Relaxed structures from a DFT study of SiMe3Cl adsorbed on a free monolayer of h-BN

They can include metastable forms and reference structures, such as a clean host or a free molecule. Learned potentials proposed many of the starting structures, and made any amorphous part.

A slab (B25C3ClH9N25Si), relaxed in r2SCAN+rVV10 with the first atom held:
64
Lattice="12.5026 0 0 -6.2513 10.8276 0 0 0 21" pbc="T T F"
B 0 1.444 5.028
N 1.248 0.721 5.024
N 3.749 0.722 5.046
N 11.251 0.721 5.042
B 2.499 1.445 5.03
B 9.999 1.443 5.045
N -0.002 2.887 5.027
N 2.499 2.887 5.008
N 4.999 2.887 5.049
N 10 2.887 5.043
B -1.251 3.609 5.039
B 1.25 3.608 5.031
B 3.748 3.608 5.036
N 1.249 5.052 5.048
N 3.749 5.052 5.048
N 6.249 9.384 5.039
B -5.002 10.106 5.036
B 4.999 10.105 5.043
N 6.249 0.721 5.062
N 8.75 0.721 5.057
B 4.998 1.444 5.053
B 7.499 1.443 5.06
N 7.5 2.887 5.06
B 6.249 3.608 5.057
B 8.749 3.609 5.055
N -1.252 5.052 5.053
N 6.249 5.052 5.059
N 8.75 5.052 5.06
B -2.502 5.774 5.06
B -0.001 5.773 5.057
B 2.499 5.773 5.054
B 4.999 5.773 5.056
B 7.499 5.774 5.061
N -2.502 7.218 5.065
N -0.002 7.218 5.067
N 2.499 7.218 5.062
N 4.999 7.218 5.058
N 7.5 7.218 5.059
B -3.753 7.94 5.059
B -1.252 7.94 5.067
B 1.248 7.939 5.066
B 3.749 7.939 5.059
B 6.249 7.939 5.053
N -3.753 9.383 5.051
N -1.252 9.383 5.066
N 1.248 9.383 5.068
N 3.749 9.383 5.056
B -2.503 10.107 5.056
B -0.002 10.105 5.066
B 2.498 10.105 5.06
H 11.043 2.36 7.581
H 6.258 10.487 7.582
Cl 1.816 2.382 8.372
C -1.351 2.424 8.665
C 6.357 10.544 8.668
H -1.284 3.479 8.935
H -5.234 10.015 8.95
H 10.244 2.013 9.117
H 5.507 10.017 9.109
Si 0.145 1.484 9.24
C 0.361 1.602 11.083
H 1.268 1.088 11.406
H 0.43 2.642 11.405
H -0.488 1.144 11.597

A slab (B25C3ClH9N25Si), relaxed in r2SCAN+rVV10 with the first atom held:
64
Lattice="12.5026 0 0 -6.2513 10.8276 0 0 0 21" pbc="T T F"
B 0 1.444 5.028
N 1.25 0.723 5.019
N 3.75 0.722 5.006
N 6.251 0.722 5.01
N 8.751 0.722 5.027
N 11.252 0.722 5.03
B 2.5 1.444 5.018
B 5 1.445 5.01
B 7.501 1.445 5.022
B 10.002 1.445 5.03
N 0 2.888 5.032
N 2.5 2.888 5.028
N 5.001 2.888 5.023
N 7.501 2.888 5.028
N 10.002 2.888 5.031
B -1.251 3.61 5.029
B 1.25 3.61 5.03
B 3.75 3.61 5.028
B 6.251 3.61 5.028
B 8.752 3.611 5.028
N -1.251 5.054 5.019
N 1.25 5.053 5.028
N 3.75 5.053 5.033
N 6.251 5.054 5.03
N 8.752 5.054 5.02
B -2.501 5.777 5.008
B -0.001 5.775 5.017
B 2.5 5.775 5.028
B 5.001 5.776 5.031
B 7.502 5.776 5.023
N -2.501 7.219 4.981
N -0.001 7.219 5.005
N 2.5 7.219 5.022
N 5.001 7.219 5.03
N 7.502 7.219 5.015
B -3.75 7.941 4.996
B -1.253 7.94 4.996
B 1.25 7.94 5.009
B 3.751 7.941 5.027
B 6.252 7.941 5.023
N -3.752 9.385 4.981
N -1.251 9.384 5
N 1.25 9.384 5.009
N 3.75 9.384 5.027
N 6.251 9.385 5.02
B -5 10.105 5.008
B -2.503 10.105 4.996
B -0.001 10.106 5.002
B 2.501 10.106 5.021
B 5.002 10.106 5.027
H 0.307 8.515 7.549
H 5.023 0.348 7.555
Cl -2.956 8.407 8.368
C 4.933 0.293 8.642
C 0.215 8.457 8.634
H 4.009 0.797 8.93
H 0.185 7.402 8.914
H 5.771 0.845 9.076
H 1.114 8.9 9.071
Si -1.304 9.355 9.218
C -1.5 9.236 11.064
H -1.537 8.195 11.388
H -2.418 9.725 11.393
H -0.66 9.719 11.569

A slab (B25C3ClH9N25Si), relaxed in r2SCAN+rVV10 with the first atom held:
64
Lattice="12.5026 0 0 -6.2513 10.8276 0 0 0 21" pbc="T T F"
B 0 1.444 5.028
N 1.251 0.721 5.036
N 3.751 0.721 5.04
N 6.252 0.721 5.035
N 8.752 0.721 5.027
N 11.253 0.721 5.026
B 2.501 1.443 5.037
B 5.002 1.442 5.034
B 7.502 1.442 5.022
B 10.003 1.444 5.016
N 0 2.887 5.02
N 2.501 2.887 5.036
N 5.001 2.886 5.028
N 7.502 2.886 5.006
N 10.003 2.886 4.991
B -1.25 3.609 5.001
B 1.25 3.609 5.028
B 3.751 3.608 5.033
B 6.251 3.607 5.013
B 8.754 3.607 5
N -1.249 5.052 4.984
N 1.251 5.052 5.027
N 3.751 5.052 5.035
N 6.252 5.051 5.016
N 8.752 5.052 5.006
B -2.498 5.772 5.005
B -0.001 5.773 5.015
B 2.5 5.774 5.035
B 5.001 5.774 5.029
B 7.503 5.773 5.007
N -2.5 7.217 5.019
N 0 7.217 5.03
N 2.501 7.217 5.039
N 5.002 7.217 5.034
N 7.502 7.217 5.013
B -3.749 7.94 5.019
B -1.249 7.939 5.03
B 1.25 7.939 5.038
B 3.751 7.94 5.038
B 6.252 7.94 5.027
N -3.75 9.383 5.032
N -1.25 9.383 5.039
N 1.251 9.383 5.042
N 3.751 9.383 5.038
N 6.252 9.383 5.034
B -5.001 10.105 5.034
B -2.5 10.105 5.038
B 0 10.105 5.039
B 2.501 10.105 5.037
B 5.001 10.106 5.034
H 7.3 3.94 7.553
H 8.454 6.79 7.554
Cl -1.962 4.281 8.369
C 7.392 3.906 8.639
C 8.558 6.751 8.64
H 7.558 2.867 8.93
H -3.092 7.371 8.921
H 6.44 4.233 9.068
H 7.658 7.191 9.078
Si 8.777 5 9.221
C 8.987 4.913 11.066
H 9.163 3.887 11.393
H -2.671 5.521 11.395
H 8.089 5.28 11.569
